Relaxed structures: P4/mmm SrNb4O6(001) on P21/c As2Se3(010)

3 cells of SrNb4O6(001) on 1 of As2Se3(010), with [100] along [100]; the film is strained by +3.5% and −2.9% in the plane and +0.1% along its normal. The learned potential PET-MAD placed the film on the substrate, for up to three pairs of terminations. DFT then relaxed up to 6 Å on each side of the interface, with the rest of the substrate held and the rest of the film rigid, and the same atoms of each slab alone.

The interface (20 As, 24 Nb, 36 O, 30 Se and 6 Sr atoms), relaxed in r2SCAN+rVV10:
116
Lattice="4.3063 0 0 -0.1093 12.1222 0 0 0 53.76" pbc="T T F"
Se 2.314 10.37 7.125
Se 2.379 4.961 7.281
As 3.853 12.05 7.975
As 3.94 3.297 8.117
Se 0.331 7.639 8.174
Se 2.532 1.573 9.114
As 1.745 9.346 9.209
As 1.745 6.024 9.327
Se 0.171 11.004 10.033
Se 0.216 4.325 10.21
Se 4.123 7.921 12.109
Se 4.177 1.185 12.394
As 2.615 6.195 12.957
As 2.608 2.859 13.175
Se 1.805 10.65 13.222
Se 4.013 4.589 14.182
As 0.4 8.92 14.228
As 0.517 0.134 14.447
Se 1.97 7.246 15.009
Se 2.025 1.86 15.294
Se 2.172 10.262 17.1
Se 2.227 4.877 17.385
As 3.68 11.988 17.948
As 3.797 3.203 18.166
Se 0.184 7.533 18.213
Se 2.391 1.472 19.173
As 1.589 9.264 19.219
As 1.582 5.927 19.438
Se 0.02 10.938 20
Se 0.074 4.201 20.285
Se 4.123 7.921 22.091
Se 4.177 1.185 22.376
As 2.615 6.195 22.939
As 2.608 2.859 23.157
Se 1.805 10.65 23.204
Se 4.013 4.589 24.164
As 0.4 8.92 24.21
As 0.517 0.134 24.429
Se 1.97 7.246 24.991
Se 2.025 1.86 25.276
Se 2.136 10.425 27.097
Se 2.24 4.712 27.391
As 3.69 11.921 27.882
As 3.791 3.03 28.23
Se 0.145 7.466 28.267
Se 2.396 1.371 29.313
As 1.586 5.907 29.366
As 1.558 9.062 29.45
Se 0.002 10.697 30.176
Se 0.085 4.161 30.293
Sr 2.219 11.548 32.432
Sr 2.718 7.522 32.541
O 0.901 1.419 32.596
Sr 2.365 3.42 32.572
O 0.961 5.724 32.663
O 0.958 9.251 32.716
Nb 0.515 1.417 34.443
O 0.569 3.458 34.397
O 0.527 11.506 34.43
O 2.857 1.419 34.491
Nb 0.545 5.49 34.495
O 2.881 5.472 34.529
Nb 0.513 9.487 34.524
O 2.862 9.478 34.57
O 0.534 7.481 34.772
O 0.813 1.432 36.385
O 0.858 5.347 36.421
O 0.845 9.601 36.44
Sr 2.757 3.456 36.526
Sr 2.681 7.491 36.505
Sr 2.673 11.53 36.513
O 2.919 1.423 38.335
O 0.747 3.445 38.34
O 2.883 5.464 38.335
O 0.711 7.486 38.34
O 2.846 9.505 38.335
O 0.674 11.526 38.34
Nb 0.766 1.424 38.515
Nb 0.729 5.465 38.515
Nb 0.693 9.506 38.515
Nb 2.919 1.424 40.462
Nb 0.748 3.445 40.467
O 2.902 3.445 40.549
Nb 2.883 5.465 40.462
Nb 0.712 7.486 40.467
O 2.866 7.486 40.549
Nb 2.846 9.506 40.462
Nb 0.675 11.526 40.467
O 2.829 11.527 40.549
Nb 0.767 1.424 42.596
O 2.92 1.423 42.595
O 0.748 3.444 42.596
Nb 0.73 5.465 42.596
O 2.884 5.463 42.595
O 0.712 7.485 42.596
Nb 0.694 9.505 42.596
O 2.847 9.504 42.595
O 0.675 11.526 42.596
O 2.903 3.444 44.622
O 2.867 7.485 44.622
O 2.83 11.526 44.622
Nb 2.915 1.423 44.808
Nb 0.749 3.438 44.779
Nb 2.879 5.464 44.808
Nb 0.712 7.479 44.779
Nb 2.842 9.505 44.808
Nb 0.676 11.52 44.779
Nb 0.773 1.43 46.7
Nb 0.737 5.471 46.7
Nb 0.7 9.512 46.7
O 2.914 1.422 46.81
O 2.877 5.463 46.81
O 2.841 9.504 46.81
O 0.74 3.448 46.853
O 0.703 7.488 46.853
O 0.667 11.529 46.853

The strained slab of P4/mmm SrNb4O6(001) alone (24 Nb, 36 O and 6 Sr atoms), relaxed in r2SCAN+rVV10:
66
Lattice="4.3063 0 0 -0.1093 12.1222 0 0 0 28" pbc="T T F"
O 0.701 1.591 6.874
O 0.665 5.633 6.875
O 0.628 9.672 6.875
Sr 3.384 3.601 7.147
Sr 3.347 7.642 7.147
Sr 3.31 11.683 7.147
O 1.082 3.61 8.742
O 1.045 7.652 8.743
O 1.008 11.692 8.742
Nb 1.103 1.589 8.775
O 3.108 1.591 8.802
Nb 1.066 5.63 8.775
O 3.072 5.633 8.803
Nb 1.03 9.67 8.775
O 3.035 9.674 8.803
O 0.866 1.591 10.694
O 0.829 5.632 10.694
O 0.793 9.674 10.694
Sr 3.164 3.607 10.959
Sr 3.128 7.648 10.959
Sr 3.092 11.688 10.959
O 3.099 1.589 12.636
O 0.927 3.61 12.642
O 3.063 5.63 12.636
O 0.891 7.651 12.642
O 3.027 9.67 12.636
O 0.855 11.692 12.642
Nb 0.946 1.59 12.816
Nb 0.91 5.631 12.816
Nb 0.873 9.671 12.816
Nb 3.099 1.59 14.763
Nb 0.929 3.611 14.768
Nb 3.063 5.631 14.763
Nb 0.892 7.651 14.768
Nb 3.027 9.672 14.763
Nb 0.856 11.692 14.768
O 3.083 3.611 14.85
O 3.046 7.651 14.85
O 3.01 11.692 14.85
Nb 0.947 1.59 16.897
O 3.101 1.588 16.896
O 0.929 3.61 16.898
Nb 0.911 5.63 16.897
O 3.064 5.629 16.896
O 0.892 7.651 16.898
Nb 0.874 9.671 16.897
O 3.028 9.67 16.896
O 0.856 11.691 16.898
O 3.084 3.61 18.923
O 3.047 7.651 18.923
O 3.011 11.691 18.923
Nb 3.095 1.589 19.109
Nb 0.929 3.604 19.081
Nb 3.059 5.63 19.109
Nb 0.893 7.645 19.081
Nb 3.023 9.671 19.109
Nb 0.856 11.686 19.081
Nb 0.954 1.596 21.001
Nb 0.917 5.637 21.001
Nb 0.881 9.677 21.001
O 3.094 1.588 21.111
O 3.058 5.629 21.111
O 3.021 9.669 21.111
O 0.92 3.613 21.154
O 0.884 7.654 21.154
O 0.848 11.695 21.154

The interface (20 As, 24 Nb, 36 O, 30 Se and 6 Sr atoms), relaxed in r2SCAN+rVV10:
116
Lattice="4.3063 0 0 -0.1093 12.1222 0 0 0 53.76" pbc="T T F"
Se 2.314 10.37 6.942
Se 2.379 4.961 7.098
As 3.853 12.05 7.792
As 3.94 3.297 7.934
Se 0.331 7.639 7.991
Se 2.532 1.573 8.931
As 1.745 9.346 9.025
As 1.745 6.024 9.144
Se 0.171 11.004 9.849
Se 0.216 4.325 10.026
Se 4.123 7.921 11.926
Se 4.177 1.185 12.211
As 2.615 6.195 12.774
As 2.608 2.859 12.992
Se 1.805 10.65 13.038
Se 4.013 4.589 13.999
As 0.4 8.92 14.045
As 0.517 0.134 14.264
Se 1.97 7.246 14.826
Se 2.025 1.86 15.111
Se 2.172 10.262 16.917
Se 2.227 4.877 17.202
As 3.68 11.988 17.765
As 3.797 3.203 17.983
Se 0.184 7.533 18.029
Se 2.391 1.472 18.99
As 1.589 9.264 19.036
As 1.582 5.927 19.255
Se 0.02 10.938 19.817
Se 0.074 4.201 20.102
Se 4.123 7.921 21.908
Se 4.177 1.185 22.193
As 2.615 6.195 22.756
As 2.608 2.859 22.974
Se 1.805 10.65 23.02
Se 4.013 4.589 23.981
As 0.4 8.92 24.027
As 0.517 0.134 24.245
Se 1.97 7.246 24.808
Se 2.025 1.86 25.093
Se 2.344 9.829 27.315
Se 2.43 5.058 27.452
As 3.805 11.7 27.525
As 3.894 3.147 27.662
Se 2.544 1.315 28.611
Se 0.448 7.377 29.677
As 2.006 9.392 29.744
As 2.016 5.424 29.798
Se 0.498 3.544 29.938
Se 0.419 11.155 29.925
O 2.343 7.367 32.546
O 0.22 1.304 32.574
Nb 0.151 3.323 32.622
O 2.344 3.34 32.587
O 0.191 5.348 32.568
Nb 0.216 7.368 32.579
O 0.153 9.383 32.573
Nb 0.12 11.405 32.61
O 2.293 11.398 32.591
Nb 2.323 7.369 34.54
Nb 0.22 1.306 34.621
Nb 2.346 3.33 34.571
Nb 0.186 5.364 34.615
Nb 0.156 9.379 34.617
Nb 2.279 11.405 34.571
O 2.371 1.306 34.742
O 2.339 5.353 34.738
O 2.31 9.384 34.741
O 0.217 1.309 36.768
Nb 0.196 3.331 36.759
O 2.349 3.332 36.771
O 0.183 5.351 36.764
Nb 0.165 7.37 36.779
O 2.32 7.371 36.766
O 0.149 9.39 36.766
Nb 0.13 11.41 36.762
O 2.281 11.408 36.773
O 2.373 1.31 38.795
O 2.337 5.351 38.795
O 2.3 9.392 38.795
Nb 0.219 1.31 38.878
Nb 2.353 3.33 38.879
Nb 0.182 5.351 38.878
Nb 2.317 7.371 38.879
Nb 0.146 9.391 38.878
Nb 2.28 11.412 38.879
Nb 0.2 3.33 40.829
Nb 0.164 7.371 40.829
Nb 0.128 11.412 40.829
O 0.217 1.31 41.004
O 2.353 3.329 41.007
O 0.181 5.35 41.004
O 2.317 7.369 41.007
O 0.144 9.391 41.004
O 2.281 11.41 41.007
Sr 2.443 1.299 42.713
Sr 2.406 5.34 42.713
Sr 2.37 9.38 42.713
O 0.134 3.338 42.947
O 0.097 7.379 42.947
O 0.061 11.42 42.947
O 2.379 3.337 44.849
O 2.342 7.378 44.849
O 2.306 11.419 44.849
O 0.37 1.316 44.893
Nb 0.335 3.336 44.873
O 0.334 5.356 44.893
Nb 0.298 7.376 44.873
O 0.297 9.397 44.893
Nb 0.262 11.417 44.873
Sr 2.687 1.313 46.496
Sr 2.651 5.353 46.496
Sr 2.615 9.394 46.496
O 4.258 3.336 46.796
O 4.221 7.376 46.796
O 4.185 11.417 46.796

The strained slab of P4/mmm SrNb4O6(001) alone (24 Nb, 36 O and 6 Sr atoms), relaxed in r2SCAN+rVV10:
66
Lattice="4.3063 0 0 -0.1093 12.1222 0 0 0 28" pbc="T T F"
O 0.2 1.32 6.912
O 2.336 3.339 6.92
O 0.163 5.361 6.912
O 2.299 7.38 6.92
O 0.127 9.402 6.912
O 2.263 11.421 6.92
Nb 0.188 3.34 7.023
Nb 0.152 7.381 7.022
Nb 0.115 11.421 7.022
Nb 2.334 3.34 8.919
Nb 2.298 7.381 8.919
Nb 2.261 11.421 8.919
Nb 0.204 1.32 8.971
Nb 0.168 5.36 8.972
Nb 0.131 9.401 8.971
O 2.356 1.32 9.103
O 2.32 5.36 9.103
O 2.284 9.401 9.103
O 0.202 1.32 11.119
Nb 0.183 3.34 11.137
O 2.337 3.341 11.125
O 0.165 5.361 11.119
Nb 0.146 7.381 11.137
O 2.3 7.381 11.125
O 0.129 9.402 11.119
Nb 0.11 11.422 11.137
O 2.264 11.422 11.125
Nb 0.203 1.32 13.234
O 2.357 1.32 13.151
Nb 2.337 3.34 13.236
Nb 0.166 5.36 13.234
O 2.321 5.361 13.151
Nb 2.301 7.381 13.236
Nb 0.13 9.401 13.234
O 2.284 9.402 13.151
Nb 2.264 11.422 13.236
Nb 0.184 3.34 15.185
Nb 0.148 7.381 15.185
Nb 0.111 11.422 15.185
O 0.201 1.319 15.36
O 2.337 3.339 15.363
O 0.165 5.36 15.36
O 2.301 7.379 15.363
O 0.128 9.401 15.36
O 2.264 11.42 15.363
Sr 2.427 1.309 17.069
Sr 2.39 5.35 17.069
Sr 2.354 9.39 17.069
O 0.118 3.348 17.303
O 0.081 7.389 17.303
O 0.045 11.43 17.303
O 0.354 1.326 19.249
Nb 0.318 3.346 19.229
O 2.363 3.347 19.205
O 0.318 5.366 19.249
Nb 0.282 7.386 19.229
O 2.326 7.388 19.205
O 0.281 9.407 19.249
Nb 0.246 11.427 19.229
O 2.29 11.429 19.205
Sr 2.671 1.323 20.852
Sr 2.635 5.363 20.852
Sr 2.598 9.404 20.852
O 4.242 3.346 21.152
O 4.205 7.386 21.152
O 4.169 11.427 21.152
